Relaxed structures: amorphous Sb57Ga5Se38

A learned potential made each cell by melting and quenching, and DFT then relaxed it at 0 K.

A cell of the glass, with its volume free (5 Ga, 57 Sb and 38 Se atoms), relaxed in r2SCAN+rVV10:
100
Lattice="14.4986 0 0 0 14.4986 0 0 0 14.4986" pbc="T T T"
Se 13.89 3.041 0.033
Sb 8.219 5.496 0.126
Sb 12.492 9.233 0.406
Se 3.023 3.109 0.648
Sb 4.063 10.204 0.7
Se 2.546 12.32 0.868
Sb 1.097 1.328 1.065
Sb 13.194 13.362 1.131
Sb 0.643 8.235 1.165
Sb 8.483 13.626 1.181
Sb 8.295 8.753 1.311
Sb 4.762 6.361 1.87
Sb 10.852 7.471 1.946
Sb 11.463 3.468 2.192
Sb 9.567 11.17 2.348
Sb 14.437 5.722 2.411
Se 5.57 0.45 2.511
Sb 12.44 11.025 2.661
Sb 8.84 4.669 2.799
Sb 2.644 4.611 2.878
Sb 5.512 10.925 3.042
Se 9.105 0.77 3.118
Sb 3.182 0.252 3.454
Se 1.033 9.391 3.493
Sb 5.935 4.299 3.595
Sb 12.064 1.102 3.759
Se 7.671 7.986 3.773
Sb 5.058 8.239 4.12
Se 14.468 2.17 4.224
Sb 3.126 11.96 4.365
Sb 6.969 1.068 4.629
Sb 11.453 8.551 4.751
Sb 0.171 7.351 4.867
Sb 9.166 10.455 5.102
Se 0.116 12.989 5.164
Se 12.202 4.909 5.37
Sb 9.865 6.127 5.361
Se 10.615 12.658 5.437
Se 2.53 6.214 5.637
Se 6.149 5.604 5.82
Sb 7.074 12.917 5.824
Sb 3.233 1.558 6.07
Sb 11.659 2.51 6.306
Sb 0.49 0.745 6.391
Se 9.089 2.765 6.488
Se 2.147 9.846 6.584
Sb 4.346 13.232 6.678
Sb 1.509 4.17 6.814
Se 6.271 9.86 6.917
Ga 0.372 11.441 7.039
Se 12.931 10.079 7.375
Sb 5.653 3.373 7.522
Ga 11.363 11.841 7.539
Se 9.929 6.257 8.084
Sb 12.577 6.493 8.231
Se 12.271 14.026 8.368
Ga 9.181 3.946 8.627
Sb 7.01 8.049 8.603
Sb 7.628 13.057 8.715
Se 6.012 0.918 8.813
Sb 5.15 11.379 8.82
Se 4.433 7.522 8.881
Se 9.559 11.056 8.94
Se 1.171 12.576 9.048
Sb 3.237 4.121 9.103
Sb 2.609 9.627 9.15
Sb 13.268 3.83 9.265
Se 2.205 1.748 9.373
Se 1.052 7.294 9.441
Se 7.003 4.59 9.457
Sb 10.119 0.208 9.679
Ga 13.726 13.356 10.229
Ga 4.173 0.796 10.339
Se 12.016 7.984 10.341
Sb 10.804 2.913 10.505
Sb 7.085 9.704 11.123
Se 3.98 12.996 11.131
Se 12.711 11.539 11.44
Sb 10.005 6.834 11.492
Sb 3.981 6.938 11.509
Sb 7.295 2.147 11.589
Se 13.587 5.041 11.587
Sb 10.269 12.363 11.586
Se 13.673 0.786 11.69
Sb 0.372 7.7 11.894
Se 4.781 2.262 12.169
Se 2.782 9.159 12.159
Se 7.565 14.076 12.302
Se 6.257 7.659 12.492
Se 9.372 9.167 12.455
Sb 1.13 3.732 12.706
Sb 1.388 0.052 12.834
Sb 5.2 13.646 13.365
Se 1.762 6.085 13.572
Sb 0.437 11.965 13.733
Se 6.085 11.233 13.807
Sb 10.695 2.564 13.989
Sb 11.061 5.675 13.953
Sb 10.893 14.051 14.074
Sb 7.823 2.656 14.434

A cell of the glass, with its volume free (5 Ga, 57 Sb and 38 Se atoms), relaxed in r2SCAN+rVV10:
100
Lattice="14.5731 0 0 0 14.5731 0 0 0 14.5731" pbc="T T T"
Se 10.644 11.321 0.155
Sb 2.958 0.595 0.432
Se 13.785 1.563 0.352
Sb 3.078 8.909 0.524
Sb 9.345 5.525 0.645
Sb 14.145 9.54 0.687
Sb 8.471 2.768 0.822
Sb 14.17 5.212 1.285
Sb 10.64 0.442 1.513
Sb 8.028 9.202 1.5
Sb 5.697 3.307 1.598
Sb 5.345 10.317 1.585
Sb 1.729 11.312 1.6
Sb 5.46 0.432 1.863
Sb 6.88 6.532 1.902
Sb 2.143 4.057 2.073
Sb 13.293 14.034 2.109
Sb 8.566 13.134 2.229
Sb 12.286 11.051 2.302
Sb 1.44 1.309 2.799
Se 2.662 7.688 2.809
Sb 0.028 7.6 2.875
Sb 12.282 3.888 3.052
Sb 11.044 8.655 3.429
Sb 8.419 2.996 3.646
Se 8.716 9.547 4.071
Sb 4.16 10.413 4.334
Se 3.487 1.476 4.443
Sb 8.875 5.699 4.46
Se 5.48 12.643 4.546
Se 10.201 1.337 4.661
Sb 8.509 13.907 4.917
Sb 13.996 2.64 5.006
Se 14.323 10.137 5.036
Sb 12.932 14.525 4.997
Sb 11.644 5.608 5.31
Se 0.798 13.538 5.251
Se 5.671 8.524 5.393
Se 5.195 4.184 5.512
Sb 6.412 1.815 5.65
Se 10.882 11.717 5.914
Sb 3.576 13.864 5.98
Sb 12.085 9.374 6.072
Se 14.537 6.494 6.168
Sb 2.57 6.36 6.401
Sb 7.164 5.232 6.822
Ga 0.518 11.645 6.752
Sb 12.148 3.38 7.125
Se 8.117 2.865 7.347
Sb 1.927 3.715 7.299
Se 7.371 11.573 7.298
Se 9.153 8.217 7.569
Se 2.794 11.165 7.589
Se 5.023 0.734 7.661
Sb 6.672 9.156 7.765
Sb 9.841 11.622 8.294
Se 1.557 0.389 8.444
Sb 14.19 5.06 8.394
Se 9.682 14.209 8.437
Sb 13.544 14.522 8.424
Se 13.658 11.959 8.67
Sb 2.828 7.945 8.897
Se 0.325 8.591 9.023
Se 9.836 4.854 9.296
Sb 7.153 13.94 9.395
Sb 3.748 3.564 9.485
Sb 9.258 7.247 10.035
Sb 2.216 12.026 10.037
Se 11.798 7.84 10.342
Se 5.71 6.582 10.429
Sb 7.084 2.111 10.543
Se 4.485 13.1 10.685
Sb 2.082 1.53 10.772
Se 14.486 2.946 10.853
Sb 12.764 1.032 11.015
Sb 3.197 5.964 11.016
Se 8.179 12.309 11.299
Ga 0.453 9.012 11.385
Sb 6.124 10.747 11.418
Ga 10.009 4.061 11.564
Se 9.326 1.781 11.773
Se 2.679 9.976 11.755
Se 13.577 10.836 12.128
Sb 11.181 9.862 12.324
Ga 12.515 6.609 12.423
Se 5.427 1.202 12.477
Se 0.301 6.949 12.597
Ga 6.518 7.135 12.583
Se 8.286 5.392 12.841
Se 11.957 4.337 12.853
Se 7.702 9.154 12.949
Sb 13.749 14.059 13.31
Sb 5.121 3.734 13.37
Sb 10.826 13.649 13.539
Sb 2.211 12.661 13.652
Sb 5.14 12.122 13.803
Sb 2.325 3.167 13.888
Se 11.391 7.978 14.096
Sb 7.066 14.281 14.138
Se 5.104 6.559 14.455

A cell of the glass, with its volume free (5 Ga, 57 Sb and 38 Se atoms), relaxed in r2SCAN+rVV10:
100
Lattice="14.547 0 0 0 14.547 0 0 0 14.547" pbc="T T T"
Se 9.071 1.009 0.046
Sb 1.017 4.841 0.034
Sb 12.676 0.306 0.203
Se 9.486 5.137 0.202
Sb 13.428 6.852 0.206
Sb 0.971 0.576 0.553
Se 6.696 7.679 0.671
Sb 11.875 4.618 1.02
Sb 3.155 6.452 1.074
Sb 6.807 1.506 1.251
Sb 0.63 10.224 1.269
Sb 8.651 12.611 1.312
Se 3.661 12.605 1.389
Sb 10.213 8.53 1.492
Sb 5.944 9.853 1.89
Sb 12.609 11.775 2.016
Se 0.489 3.671 2.355
Se 6.806 13.902 2.716
Sb 14.243 7.693 2.823
Sb 12.342 0.904 3.068
Sb 8.533 10.329 3.113
Sb 9.895 2.434 3.319
Sb 2.3 11.426 3.353
Se 10.879 13.291 3.436
Sb 2.701 4.054 3.607
Sb 12.04 9.324 3.6
Se 0.527 13.323 3.68
Se 3.698 1.57 3.813
Se 4.596 8.645 3.844
Sb 11.235 4.993 3.887
Se 8.174 6.902 4.171
Sb 5.86 5.74 4.414
Se 7.015 3.48 4.828
Se 13.132 3.819 5.135
Sb 1.539 8.782 5.375
Sb 1.831 0.165 5.467
Se 6.773 11.59 5.615
Se 3.996 13.338 5.576
Ga 5.223 2.177 5.725
Sb 8.437 14.421 5.751
Se 10.089 1.87 5.872
Ga 5.42 9.652 5.854
Sb 1.326 3.766 6.108
Ga 8.68 7.64 6.399
Se 10.105 9.552 6.511
Sb 13.125 6.978 6.726
Se 14.051 9.473 6.834
Sb 1.383 6.427 7.12
Se 3.338 9.849 7.148
Se 6.528 0.872 7.305
Se 3.779 3.395 7.283
Se 13.129 0.837 7.397
Sb 5.219 5.847 7.384
Se 6.614 8.274 7.497
Ga 3.263 12.273 7.581
Se 9.773 13.117 7.561
Sb 8.263 10.946 7.742
Se 9.552 5.805 7.753
Se 0.964 12.913 7.909
Sb 12.076 3.162 8.02
Sb 7.309 4.248 8.808
Sb 0.662 0.785 9.049
Se 4.928 12.337 9.335
Se 14.216 3.875 9.447
Se 12.586 11.583 9.386
Sb 3.531 7.404 9.474
Sb 13.558 6.434 9.646
Sb 4.706 0.559 9.726
Se 10.288 2.26 9.844
Sb 11.363 14.401 9.873
Ga 9.613 6.782 10.002
Sb 1.655 9.824 10.164
Se 9.484 9.2 10.311
Sb 12.073 9.213 10.317
Se 4.975 3.472 10.45
Se 7.523 5.886 10.834
Sb 5.738 8.892 10.897
Se 13.662 0.438 11.181
Se 11.521 5.995 11.246
Sb 2.505 5.537 11.338
Sb 14.355 11.856 11.333
Sb 8.119 12.596 11.314
Se 2.673 14.454 11.381
Sb 6.916 0.666 11.594
Sb 3.911 11.033 11.562
Se 10.406 13.477 12.186
Sb 1.041 7.921 12.286
Sb 1.637 2.023 12.571
Sb 5.929 3.88 12.819
Sb 9.521 3.107 13.03
Sb 13.114 9.777 12.968
Sb 4.599 6.499 13.073
Sb 7.699 8.969 13.144
Sb 12.431 2.833 13.314
Sb 6.767 11.653 13.69
Sb 5.131 0.108 13.836
Se 3.894 2.536 14
Sb 1.739 12.551 14.154
Sb 2.803 9.001 14.311
Sb 10.845 10.831 14.421

A cell of the glass, with its volume free (5 Ga, 57 Sb and 38 Se atoms), relaxed in r2SCAN+rVV10:
100
Lattice="14.5315 0 0 0 14.5315 0 0 0 14.5315" pbc="T T T"
Ga 3.585 8.775 0.074
Se 7.491 4.7 0.224
Se 3.846 14.075 0.275
Se 1.744 7.244 0.386
Sb 6.037 12.666 0.418
Ga 5.411 5.926 0.551
Se 13.045 11.909 0.56
Se 8.972 10.794 0.681
Sb 14.345 14.246 0.677
Se 5.776 8.288 0.823
Se 2.766 10.911 0.89
Sb 10.622 12.818 1.005
Sb 11.941 5.202 1.185
Se 1.511 2.495 1.255
Sb 12.068 1.267 1.643
Sb 7.782 0.088 1.68
Sb 0.499 9.039 1.829
Sb 11.41 9.061 2.041
Sb 5.972 2.313 2.222
Sb 9.222 4.971 2.16
Se 3.993 5.187 2.35
Sb 8.952 7.783 2.761
Se 0.825 13.765 2.991
Sb 0.536 4.147 3.106
Se 13.232 7.464 3.137
Se 5.622 12.994 3.696
Sb 4.546 9.462 3.911
Sb 13.595 11.998 3.868
Sb 9.227 2.171 3.994
Sb 4.325 0.788 4.132
Sb 13.514 1.904 4.073
Sb 5.452 6.647 4.126
Sb 1.97 8.117 4.126
Se 11.212 13.088 4.085
Se 8.205 10.634 4.525
Sb 2.796 3.521 4.859
Sb 11.466 3.755 4.904
Sb 7.078 3.853 4.984
Sb 10.119 7.321 5.338
Se 0.421 9.402 5.771
Se 8.745 0.328 5.865
Sb 6.642 12.12 5.91
Se 5.742 1.876 6.133
Sb 10.369 10.135 6.121
Sb 3.402 6.034 6.173
Se 14.069 12.951 6.245
Sb 7.468 7.535 6.38
Sb 1.785 11.575 6.356
Se 4.83 10.181 6.464
Sb 11.185 14.337 6.469
Se 1.429 2.411 6.828
Sb 13.735 5.927 6.798
Se 4 13.758 7.304
Se 11.433 2.845 7.355
Sb 7.912 4.964 7.564
Sb 11.178 5.365 8.11
Sb 8.377 9.588 8.194
Sb 5.119 4.897 8.305
Se 12.621 9.928 8.349
Sb 1.053 4.487 8.428
Ga 14.078 7.992 8.39
Sb 7.874 1.812 8.84
Sb 10.268 12.725 8.83
Se 1.866 8.31 9.027
Sb 3.226 0.978 9.118
Sb 1.379 11.428 9.219
Sb 4.258 11.954 9.206
Sb 7.5 13.482 9.16
Sb 0.595 14.244 9.233
Se 5.197 7.22 9.48
Se 9.483 7.847 9.738
Sb 13.72 2.883 9.922
Ga 11.475 9.083 10.278
Sb 11.443 0.206 10.608
Se 9.803 2.238 10.63
Sb 5.788 2.977 10.628
Se 13.191 7.25 10.753
Sb 11.908 4.924 10.896
Se 4.223 13.864 11.002
Se 7.688 4.687 11.065
Sb 1.569 7.846 11.617
Se 7.364 10.321 11.641
Sb 1.37 2.197 11.703
Sb 6.313 6.776 11.785
Se 0.443 14.291 11.883
Se 11.298 10.671 12.03
Se 3.792 9.319 12.142
Sb 7.228 12.839 12.095
Se 0.16 9.906 12.431
Se 6.557 1.376 12.768
Se 4.351 5.471 12.917
Sb 2.251 11.405 12.862
Sb 9.893 13.769 12.866
Ga 9.29 9.8 12.988
Se 9.44 7.438 13.41
Sb 0.476 3.895 13.823
Sb 12.262 2.986 13.876
Sb 8.862 1.685 14.024
Sb 11.904 7.638 14.119
Sb 4.467 2.007 14.312

A cell of the glass, with its volume free (5 Ga, 57 Sb and 38 Se atoms), relaxed in r2SCAN+rVV10:
100
Lattice="14.5079 0 0 0 14.5079 0 0 0 14.5079" pbc="T T T"
Se 1.057 1.18 0.171
Se 2.165 5.049 0.243
Sb 7.847 5.607 0.313
Sb 11.241 7.154 0.375
Se 11.229 11.162 0.827
Sb 1.856 9.269 0.935
Se 8.164 0.923 1.075
Sb 13.412 2.526 1.133
Sb 3.868 12.747 1.496
Se 4.599 2.665 1.577
Sb 7.417 9.871 1.649
Sb 12.999 8.97 1.728
Se 4.189 10.153 1.75
Sb 9.089 12.194 1.992
Sb 9.041 7.46 2.177
Sb 2.264 6.716 2.291
Se 0.407 12.001 2.277
Sb 2.472 1.404 2.439
Se 10.669 3.29 2.433
Ga 6.22 1.159 2.495
Se 14.148 6.455 2.677
Se 13.301 0.69 3.311
Se 5.611 13.48 3.325
Se 1.276 3.445 3.364
Sb 12.748 12.667 3.614
Sb 10.293 1.064 3.791
Sb 10.544 5.234 4.113
Se 12.1 9.251 4.132
Sb 7.641 4.942 4.324
Sb 6.239 10.355 4.301
Se 1.546 9.251 4.447
Sb 7.631 2.118 4.609
Ga 14.049 7.92 4.651
Se 5.455 7.918 4.771
Se 4.508 3.962 5.391
Se 8.635 10.288 5.42
Sb 1.888 14.193 5.416
Sb 0.091 2.05 5.623
Sb 2.198 5.21 5.772
Ga 3.401 8.649 5.903
Sb 9.014 12.848 5.904
Sb 14.138 12.53 6.204
Sb 11.719 4.015 6.53
Sb 10.783 1.315 6.581
Sb 8.077 6.343 6.798
Se 13.737 6.806 6.753
Se 4.098 10.798 6.792
Sb 6.292 13.559 6.827
Sb 7.311 1.713 7.438
Se 1.413 3.447 7.506
Se 2.913 7.021 7.583
Sb 13.325 0.377 7.728
Sb 4.824 3.193 7.848
Sb 0.13 9.026 7.822
Se 12.286 10.134 7.893
Se 3.027 14.35 7.873
Se 9.754 4.784 8.146
Sb 10.901 7.894 8.102
Sb 6.898 9.535 8.246
Se 9.65 12.318 8.399
Ga 2.995 11.901 8.601
Sb 5.971 5.797 8.672
Se 0.651 12.009 9.254
Sb 7.14 12.262 9.304
Sb 13.495 4.5 9.432
Se 9.022 8.861 9.746
Sb 1.299 0.034 9.893
Sb 4.81 8.812 10.145
Sb 11.397 13.962 10.113
Sb 9.56 1.726 10.221
Se 14.394 8.135 10.315
Se 5.211 1.141 10.615
Sb 1.47 5.592 10.557
Sb 12.109 6.831 10.591
Se 4.247 11.441 10.652
Sb 7.301 4.565 10.905
Se 1.849 2.884 11.134
Sb 11.721 10.3 11.48
Ga 13.866 2.958 11.583
Sb 7.468 0.236 11.653
Sb 1.565 10.596 11.728
Se 13.146 0.634 12.027
Sb 4.691 5.115 12.02
Se 10.359 12.441 12.071
Sb 8.553 6.814 12.196
Sb 6.421 8.72 12.551
Sb 4.048 2.346 12.714
Sb 10.113 3.069 12.779
Se 2.734 8.505 13.113
Se 13.761 10.474 13.21
Se 2.027 12.706 13.237
Sb 0.52 6.333 13.254
Se 13.225 4.317 13.46
Sb 7.415 2.372 13.603
Sb 10.028 9.446 13.644
Se 5.36 13.162 13.933
Sb 7.61 11.881 13.952
Sb 11.464 0.879 14.085
Sb 5.229 6.751 14.319
Sb 14.254 13.025 14.465

A cell of the glass, with its volume free (5 Ga, 57 Sb and 38 Se atoms), relaxed in r2SCAN+rVV10:
100
Lattice="14.5046 0 0 0 14.5046 0 0 0 14.5046" pbc="T T T"
Sb 2.493 9.437 0.181
Sb 1.404 6.72 0.329
Sb 4.519 0.483 0.352
Sb 9.512 1.177 0.438
Sb 11.702 13.758 0.426
Se 6.985 10.087 0.45
Sb 14.217 0.695 0.588
Se 8.544 5.099 0.567
Se 4.674 6.04 0.604
Sb 7.925 13.178 0.64
Sb 12.01 3.674 0.714
Sb 14.217 9.878 1.049
Se 3.266 12.526 1.002
Ga 4.86 3.743 1.266
Se 10.908 10.403 1.263
Se 2.882 2.445 1.401
Sb 0.137 4.276 1.83
Sb 11.141 6.163 1.887
Se 0.227 12.674 2.521
Se 6.266 14.277 2.484
Se 3.4 9.211 2.634
Ga 4.621 7.09 2.765
Sb 4.996 11.825 2.821
Ga 7.799 5.237 2.871
Sb 9.709 8.879 2.944
Sb 13.313 1.973 3.124
Se 6.447 3.214 3.091
Sb 12.309 13.62 3.309
Se 13.38 5.972 3.44
Se 3.025 5.534 3.734
Sb 0.133 8.536 3.749
Se 9.966 4.84 3.818
Se 6.703 7.093 3.93
Se 8.216 10.955 3.983
Se 9.564 0.109 4.206
Sb 3.376 0.67 4.415
Sb 11.899 9.094 4.777
Sb 0.76 11.468 4.782
Sb 0.533 1.028 5.291
Sb 3.619 12.49 5.393
Sb 5.474 4.079 5.481
Sb 10.898 1.876 5.719
Sb 2.143 6.723 5.842
Sb 9.467 12.408 5.78
Sb 12.526 12.026 5.904
Se 3.23 9.119 5.967
Sb 1.111 3.663 6.16
Sb 10.466 7.097 6.327
Se 4.729 1.715 6.361
Sb 6.757 9.732 6.577
Se 7.798 4.161 6.733
Sb 6.737 12.639 6.787
Sb 12.836 0.2 7.109
Sb 12.974 3.963 7.253
Sb 9.544 9.633 7.434
Sb 13.112 6.865 7.547
Se 4.072 5.885 7.597
Sb 8.79 1.993 7.794
Se 0.01 9.721 8.211
Sb 2.671 9.59 8.446
Se 2.192 0.548 8.567
Sb 2.011 3.13 8.853
Se 10.326 13.511 9.049
Sb 7.293 7.015 9.092
Se 5.828 9.197 9.114
Sb 12.026 11.459 9.154
Se 10.435 3.354 9.299
Sb 2.275 6.804 9.29
Sb 14.434 13.142 9.447
Se 13.978 3.153 9.524
Sb 7.566 13.303 9.508
Se 4.723 12.483 9.9
Se 5.657 1.924 10.109
Se 12.588 6.823 10.067
Sb 9.66 8.52 10.147
Ga 3.942 0.248 10.175
Sb 14.368 8.769 10.711
Sb 7.981 10.775 10.866
Se 1.323 11.703 11.254
Sb 6.2 5.509 11.368
Sb 12.786 14.412 11.543
Sb 3.738 7.16 11.706
Sb 9.608 3.672 11.773
Sb 12.163 10.312 11.836
Sb 4.318 3.01 12.03
Se 9.41 1.149 12.345
Se 2.922 0.638 12.391
Sb 12.378 4.395 12.506
Sb 14.279 2.199 12.555
Se 1.882 5.514 12.563
Sb 5.942 9.695 12.6
Se 9.58 11.9 12.64
Sb 4.313 12.137 12.569
Se 9.656 7.802 13.024
Se 6.452 13.707 13.014
Sb 14.012 12.226 13.107
Sb 7.217 6.923 13.733
Se 6.134 2.707 13.946
Se 13.592 7.72 14.107
Ga 9.282 9.96 14.076
